Relaxed point defects in Ta5AuS (F-43m)

Each is one defect in a periodic cell, named by the atoms that it adds and removes. Nearby atoms may have rearranged, and its site needn't be the most stable one. Unless it was free, the lattice is the bulk crystal's, which may come from another functional.

One interstitial He atom (Au8HeS8Ta40), relaxed in r2SCAN with the lattice free:
57
Lattice="-6.2826 0.0001 6.2826 6.2827 0 6.2827 -0.0001 12.5622 0.0001" pbc="T T T"
Ta 1.014 1.012 1.025
S 1.485 4.768 1.496
Ta 1.648 10.876 1.659
Au 1.865 8.141 1.876
Ta -0.013 6.263 2.802
Ta 3.128 0.612 3.138
Ta 0.626 3.126 3.135
Ta 3.128 5.62 3.139
Ta -0.652 9.401 3.135
Ta -0.013 12.544 3.447
Au -1.893 1.863 4.4
Au 4.391 8.141 4.402
Au 1.867 10.664 4.4
Ta -1.679 4.607 4.614
Ta 1.652 7.92 4.614
Ta 4.608 10.876 4.618
S 1.488 1.482 4.779
S 4.771 4.768 4.781
S -1.514 11.045 4.779
Ta 5.242 1.012 5.253
Ta 1.015 5.238 5.252
Ta -1.042 7.289 5.252
Ta 3.131 3.126 5.641
Ta -3.158 9.401 5.641
Ta -0.013 2.815 6.28
Ta 6.269 3.462 6.28
Ta -3.492 6.263 6.28
Ta 3.465 6.263 6.28
Ta 6.269 9.065 6.28
Ta -0.013 9.712 6.28
Ta -2.846 12.545 6.28
He -0.013 12.545 6.28
Ta 2.819 12.544 6.28
Ta -3.158 3.126 6.918
Ta 3.131 9.401 6.919
Ta -1.041 5.238 7.308
Ta 1.015 7.289 7.308
Ta 5.242 11.515 7.307
S -1.514 1.482 7.781
S 4.771 7.759 7.778
S 1.488 11.045 7.781
Ta 4.608 1.651 7.942
Ta 1.653 4.607 7.946
Ta -1.679 7.92 7.946
Au 1.867 1.863 8.16
Au 4.391 4.386 8.158
Au -1.893 10.664 8.16
Ta -0.013 12.545 9.113
Ta -0.652 3.126 9.424
Ta 3.128 6.907 9.421
Ta 0.626 9.401 9.425
Ta 3.128 11.914 9.421
Ta -0.013 6.263 9.758
Au 1.865 4.386 10.684
Ta 1.648 1.651 10.901
S 1.485 7.759 11.064
Ta 1.014 11.515 11.535
